Relaxed surfaces of La5Si4 (P41212)

Miller indices refer to the conventional cell with roughly a = 8.1 Å, c = 15.5 Å. A slab's termination, or an adsorbate's site, needn't be the most stable one. Unless it was free, the lattice is the bulk crystal's, which may come from another functional.

A (111) slab (40 La and 32 Si atoms, net moment 13.8 μB), relaxed in r2SCAN with the first 27 atoms held:
72
Lattice="11.3817 0 0 5.6908 16.751 0 0 0 26.1059" pbc="T T F"
La 6.537 3.831 11.097
Si 9.28 15.286 11.08
La 6.28 16.39 11.108
Si 7.792 6.755 11.509
Si 9.297 4.88 11.949
Si 5.547 10.533 11.927
La 13.603 10.678 11.967
Si 10.187 10.768 11.995
La 10.792 7.623 12.193
Si 13.466 6.169 12.414
La 4.845 7.52 12.429
La 7.788 12.853 12.62
La 11.382 13.628 12.934
Si 5.835 1.707 13.172
La 9.16 1.844 13.235
La 14.976 14.424 13.188
Si 1.195 1.931 13.271
La 7.881 9.18 13.655
Si 12.576 16.429 14.039
La 3.594 3.935 14.123
La 9.16 16.516 14.076
Si 5.835 16.652 14.138
La 11.382 4.731 14.377
La 7.788 5.506 14.69
La 4.845 10.84 14.881
Si 13.466 12.191 14.896
La 10.792 10.737 15.117
La 3.464 3.816 8.005
Si 11.492 3.779 7.999
Si 6.781 3.955 8.09
La 8.991 16.437 8.196
La 13.646 10.889 8.406
La 9.17 1.798 8.572
Si 5.797 1.835 8.721
Si 1.187 1.781 8.774
La 5.662 6.773 8.795
La 9.238 5.671 8.857
La 13.314 7.276 9.49
La 10.544 12.741 9.59
Si 7.828 14.015 9.643
La 5.099 12.728 9.721
Si 4.477 9.525 9.96
Si 11.297 9.769 9.958
La 7.916 9.573 10.077
Si 14.98 15.376 10.221
Si 13.515 13.417 10.452
La 12.249 16.451 10.808
La 11.978 3.898 10.942
Si 3.628 5.049 10.863
La 3.531 1.723 11.031
Si 10.208 7.546 15.349
Si 9.291 13.515 15.26
Si 5.552 7.714 15.432
La 13.622 7.598 15.504
Si 7.746 11.613 15.772
La 6.559 14.457 16.116
Si 9.277 3.148 16.177
La 6.322 2 16.331
Si 14.971 13.303 16.429
La 11.998 14.441 16.425
La 14.952 16.52 16.42
La 0.891 1.879 16.458
Si 2.105 4.778 16.684
Si 3.642 2.995 17.012
La 7.943 8.725 17.178
Si 11.158 8.596 17.304
Si 4.666 8.918 17.361
Si 7.742 4.481 17.533
La 4.98 5.656 17.713
La 13.535 10.687 17.692
La 10.598 5.627 17.777
La 5.565 11.773 18.182

A (223) slab (100 La and 80 Si atoms, net moment 41.8 μB), relaxed in r2SCAN with the first 83 atoms held:
180
Lattice="11.3817 0 0 5.6908 35.8373 0 0 0 30.6015" pbc="T T F"
La 2.097 8.754 12.3
La 14.976 35.549 12.453
Si 14.988 28.238 12.602
La 5.691 9.473 12.725
La 5.691 0.461 12.824
La 2.19 4.967 12.774
Si 7.792 19.453 12.792
Si 13.483 26.318 12.756
Si 9.297 17.533 12.947
La 9.285 10.223 13.095
La 2.097 1.18 13.249
Si 13.466 18.738 13.599
La 10.792 20.209 13.598
Si 9.28 27.952 13.642
La 12.228 29.148 13.601
Si 5.835 14.213 13.683
La 9.16 14.34 13.765
Si 12.576 14.42 13.814
La 4.845 20.072 13.816
Si 5.547 23.126 13.77
La 13.603 23.263 13.831
La 6.28 29.04 13.835
Si 10.187 23.348 13.871
La 9.192 31.167 14.025
Si 4.496 3.149 14.179
La 7.912 3.234 14.22
La 10.536 6.425 14.234
Si 6.885 12.077 14.237
La 6.28 33.295 14.216
Si 11.237 3.371 14.281
La 3.469 12.158 14.286
Si 11.526 12.284 14.368
La 12.228 33.187 14.449
Si 9.28 34.382 14.409
La 5.102 6.288 14.452
Si 7.775 7.759 14.451
La 7.788 25.317 14.801
La 3.594 16.274 14.955
Si 3.606 8.964 15.104
La 11.382 26.036 15.227
Si 7.792 0.179 15.294
Si 2.101 7.044 15.258
La 11.382 17.024 15.325
La 7.881 21.53 15.276
Si 14.988 34.096 15.448
La 14.976 26.786 15.597
La 7.788 17.743 15.751
La 10.792 0.935 16.1
Si 9.28 8.678 16.144
La 12.228 9.874 16.103
Si 7.775 35.301 16.101
Si 11.526 30.777 16.184
La 4.845 0.798 16.318
Si 5.547 3.851 16.272
La 2.221 3.989 16.332
La 6.28 9.766 16.337
La 14.851 30.903 16.267
Si 6.885 30.983 16.315
Si 10.187 4.074 16.373
La 9.192 11.893 16.527
La 6.28 14.02 16.718
Si 10.187 19.712 16.681
La 13.603 19.797 16.722
La 4.845 22.988 16.736
Si 12.576 28.64 16.739
Si 5.547 19.935 16.783
La 9.16 28.721 16.787
Si 9.28 15.108 16.91
Si 5.835 28.847 16.87
La 12.228 13.912 16.951
La 10.792 22.851 16.954
Si 13.466 24.322 16.953
La 7.788 6.043 17.303
La 9.285 32.838 17.457
Si 9.297 25.527 17.606
La 11.382 6.762 17.729
La 7.881 2.256 17.778
Si 13.483 16.742 17.796
Si 7.792 23.607 17.76
La 5.691 33.587 17.827
Si 3.606 14.822 17.95
La 3.594 7.512 18.099
La 13.478 34.306 18.253
La 11.417 3.182 7.958
La 3.315 12.971 8.454
La 7.84 4.153 8.581
Si 11.46 17.032 8.846
La 3.454 17.109 8.894
Si 6.807 17.185 9.023
Si 10.344 5.822 9.18
La 4.989 9.042 9.221
La 9.149 15.003 9.164
Si 5.447 6.051 9.269
La 10.679 9.084 9.307
Si 5.781 15.026 9.311
Si 12.58 14.972 9.298
La 6.53 0.108 9.369
Si 9.269 1.521 9.417
La 2.237 5.988 9.354
La 0.642 0.123 9.503
Si 2.151 10.271 9.482
La 9.252 18.786 10.013
La 5.723 19.838 10.158
Si 9.304 11.686 10.283
Si 2.008 2.782 10.359
Si 7.834 9.795 10.41
Si 3.556 0.828 10.46
La 13.446 20.521 10.961
La 8.986 29.443 10.961
Si 7.718 2.246 11.139
La 4.993 3.618 11.073
Si 3.627 11.342 11.077
La 6.544 12.611 11.07
La 7.919 6.827 11.203
La 11.985 12.499 11.212
Si 5.914 33.56 11.215
Si 11.242 6.731 11.252
La 9.157 33.661 11.323
La 10.548 3.569 11.368
Si 4.519 6.826 11.364
Si 12.541 33.722 11.395
La 3.505 14.582 11.551
La 14.858 31.513 11.636
Si 4.578 22.366 11.706
La 10.656 25.583 11.725
La 11.98 16.73 11.787
La 7.921 22.489 11.808
Si 11.142 22.588 11.756
La 4.979 25.581 11.847
Si 6.875 31.441 11.816
Si 11.535 31.538 11.813
Si 3.603 17.896 11.88
La 6.489 16.648 12.007
Si 7.83 26.827 12.041
Si 7.832 16.162 18.505
La 6.549 26.37 18.485
La 5.108 17.418 18.608
Si 14.999 25.227 18.6
Si 11.483 11.521 18.738
Si 6.895 11.627 18.726
La 3.462 11.662 18.666
La 7.933 20.577 18.685
La 10.546 17.383 18.785
Si 11.308 20.356 18.811
La 12.021 26.374 18.773
Si 4.493 20.635 18.904
La 14.989 28.399 19.119
Si 10.172 0.387 19.224
La 2.24 0.495 19.168
La 4.879 3.675 19.217
La 9.131 9.412 19.216
Si 5.559 0.541 19.299
Si 12.618 9.372 19.263
La 11.965 30.549 19.342
Si 14.968 31.703 19.293
Si 2.05 5.005 19.355
La 10.723 3.551 19.462
La 13.42 22.618 19.511
La 6.58 30.495 19.465
Si 5.73 9.656 19.555
La 9.023 13.605 19.62
Si 9.274 6.297 20.044
La 13.622 18.912 20.134
Si 7.727 4.316 20.248
La 5.477 23.288 20.16
Si 9.306 31.545 20.187
Si 7.799 33.43 20.281
Si 13.454 32.743 20.867
Si 3.593 5.909 21
La 6.516 7.064 20.961
La 7.908 1.278 21.199
La 12.019 7.054 21.186
La 10.796 33.971 21.226
Si 11.29 1.036 21.313
La 16.194 33.874 21.297
Si 4.504 1.346 21.38
La 3.375 8.906 21.406
La 2.014 3.315 21.956
La 5.478 4.064 22.609
La 7.964 35.611 22.693

A (114) slab (80 La and 64 Si atoms, net moment 20.4 μB), relaxed in r2SCAN with the first 56 atoms held:
144
Lattice="11.3817 0 0 0 27.6835 0 0 0 28.5946" pbc="T T F"
La 10.792 1.625 12.203
La 6.28 22.378 12.19
La 4.845 1.404 12.336
La 2.097 10.317 12.346
Si 1.195 17.086 12.337
La 0.846 22.176 12.349
La 0 25.686 12.305
La 9.16 17.136 12.417
Si 3.59 13.192 12.503
Si 5.835 17.211 12.548
Si 0.144 19.242 12.808
La 3.469 19.318 12.939
Si 9.28 23.261 12.853
La 10.536 7.365 13.02
La 6.537 14.277 13.007
Si 6.885 19.367 13.019
La 7.788 26.136 13.01
La 5.691 10.767 13.051
La 5.102 7.145 13.153
La 0.589 14.075 13.166
Si 5.547 4.149 13.674
La 9.285 11.268 13.72
Si 3.606 22.536 13.652
La 2.221 4.244 13.791
Si 7.775 8.457 13.816
Si 10.187 4.302 13.866
Si 2.101 7.455 14.213
La 7.881 2.045 14.297
La 3.501 15.887 14.297
Si 2.101 24.319 14.382
Si 10.187 27.472 14.729
Si 7.775 23.316 14.779
La 2.221 27.529 14.804
Si 3.606 9.237 14.943
La 9.285 20.506 14.875
Si 5.547 27.625 14.92
La 0.589 17.699 15.428
La 5.102 24.629 15.442
La 5.691 21.007 15.544
La 7.788 5.638 15.585
Si 6.885 12.406 15.576
La 6.537 17.497 15.588
La 10.536 24.408 15.575
Si 9.28 8.513 15.741
La 3.469 12.456 15.656
Si 0.144 12.532 15.786
Si 5.835 14.563 16.047
Si 3.59 18.582 16.092
La 0.846 9.598 16.245
La 9.16 14.638 16.177
La 2.097 21.456 16.248
La 4.845 2.686 16.259
La 0 6.087 16.29
Si 1.195 14.688 16.257
La 10.792 2.466 16.391
La 6.28 9.396 16.405
La 3.546 25.384 8.032
Si 2.246 5.83 8.323
La 2.177 9.03 8.353
Si 10.41 9.242 8.363
Si 5.286 9.439 8.479
Si 7.804 4.82 8.636
La 9.321 2.277 8.764
La 5.674 2.732 8.893
La 10.558 6.262 8.86
La 5.195 6.437 8.854
La 0.648 27.151 9.063
Si 6.806 21.89 9.246
La 6.53 26.957 9.243
La 3.517 21.877 9.259
Si 0.279 22.045 9.35
La 7.799 14.931 9.371
Si 9.242 17.572 9.485
Si 5.819 24.037 9.498
Si 3.608 0.228 9.694
La 4.848 12.102 9.731
La 9.167 24.013 9.742
La 10.706 11.872 9.8
La 0.022 15.442 9.788
Si 3.513 18.884 9.762
La 0.64 19.064 9.753
Si 1.321 24.171 9.794
La 2.072 3.181 9.866
La 6.403 18.934 9.896
La 7.88 9.152 10.208
Si 9.307 27.202 10.38
Si 11.283 8.891 10.531
Si 2.066 13.118 10.597
La 9.231 20.558 10.576
Si 4.423 9.031 10.664
La 3.65 15.992 10.664
Si 7.797 12.187 10.992
La 2.17 6.71 11.138
Si 7.753 1.331 11.177
Si 4.54 4.457 11.453
Si 2.072 0.317 11.6
La 7.883 4.535 11.621
Si 11.171 4.605 11.595
Si 9.328 13.951 11.732
La 3.618 25.242 11.693
Si 9.31 17.854 16.9
Si 2.062 3.773 17.03
La 3.585 6.531 17.021
Si 11.194 27.155 16.983
La 7.896 27.255 16.998
Si 4.561 27.31 17.149
Si 7.742 2.842 17.487
La 2.207 25.068 17.466
Si 7.813 19.672 17.707
La 9.253 11.255 18.023
La 3.601 15.674 17.964
Si 2.096 18.566 17.996
Si 4.456 22.728 17.974
La 7.909 22.85 18.036
Si 11.321 22.936 18.134
Si 9.305 4.603 18.302
La 10.818 19.944 18.589
La 2.049 0.892 18.729
Si 1.2 7.667 18.674
La 6.435 12.762 18.716
Si 3.569 12.675 18.769
Si 3.602 3.656 18.884
Si 5.999 7.688 18.864
La 9.212 7.764 18.856
La 0.694 12.738 18.855
La 11.324 16.398 18.939
La 4.855 19.575 18.853
Si 9.24 14.214 19.114
La 7.645 16.833 19.19
Si 0.311 9.777 19.258
Si 6.868 9.819 19.347
La 3.546 9.673 19.402
La 6.389 4.838 19.46
La 0.84 4.766 19.59
La 5.64 1.298 19.701
La 5.256 25.307 19.739
La 10.567 25.529 19.714
La 9.287 1.887 19.911
Si 7.826 27.002 19.996
Si 5.507 22.273 20.095
Si 10.239 22.477 20.203
La 2.223 22.77 20.237
Si 2.292 25.874 20.317
La 7.924 20.665 20.861

A (111) slab (40 La and 32 Si atoms, net moment 13.2 μB), relaxed in r2SCAN with the first 28 atoms held:
72
Lattice="11.3817 0 0 5.6908 16.751 0 0 0 26.0314" pbc="T T F"
La 11.971 3.903 11.088
Si 3.59 5.007 11.117
La 12.228 16.462 11.1
La 3.501 1.771 11.218
La 6.537 3.831 11.336
Si 9.28 15.286 11.319
La 6.28 16.39 11.347
Si 7.792 6.755 11.748
Si 9.297 4.88 12.187
Si 5.547 10.533 12.166
La 13.603 10.678 12.206
Si 10.187 10.768 12.234
La 10.792 7.623 12.432
Si 13.466 6.169 12.653
La 4.845 7.52 12.668
La 7.788 12.853 12.859
La 11.382 13.628 13.172
Si 5.835 1.707 13.411
La 14.976 14.424 13.427
La 9.16 1.844 13.474
Si 1.195 1.931 13.51
La 7.881 9.18 13.894
Si 12.576 16.429 14.278
La 9.16 16.516 14.314
La 3.594 3.935 14.362
Si 5.835 16.652 14.377
La 11.382 4.731 14.616
La 7.788 5.506 14.929
La 5.747 15.524 7.959
Si 11.473 3.704 8.16
La 3.43 3.801 8.234
Si 6.744 4.023 8.335
La 9.276 16.511 8.443
La 13.676 10.967 8.617
Si 1.082 1.594 8.871
La 9.071 1.851 8.917
Si 5.821 1.896 8.98
La 5.635 6.799 9.026
La 9.246 5.689 9.081
La 13.325 7.315 9.734
La 10.508 12.75 9.815
Si 7.767 14.14 9.757
La 5.123 12.645 10.05
Si 4.449 9.503 10.215
Si 11.311 9.789 10.198
Si 14.983 15.394 10.192
La 7.926 9.532 10.311
Si 13.509 13.427 10.681
Si 13.412 12.151 15.144
La 4.913 10.847 15.225
La 10.736 10.734 15.321
Si 9.257 13.569 15.494
Si 10.166 7.577 15.628
Si 5.583 7.68 15.647
La 13.587 7.571 15.739
Si 7.807 11.643 15.814
Si 9.283 3.161 16.408
Si 14.895 13.422 16.518
La 6.462 14.294 16.475
La 6.308 1.989 16.572
La 11.977 14.479 16.627
La 14.922 16.601 16.63
La 0.87 1.868 16.694
Si 2.094 4.756 16.925
Si 3.62 2.96 17.24
La 7.859 8.862 17.424
Si 4.546 8.711 17.526
Si 11.178 8.659 17.556
Si 7.74 4.449 17.769
La 4.965 5.624 17.947
La 13.703 10.694 17.869
La 10.571 5.657 18.018
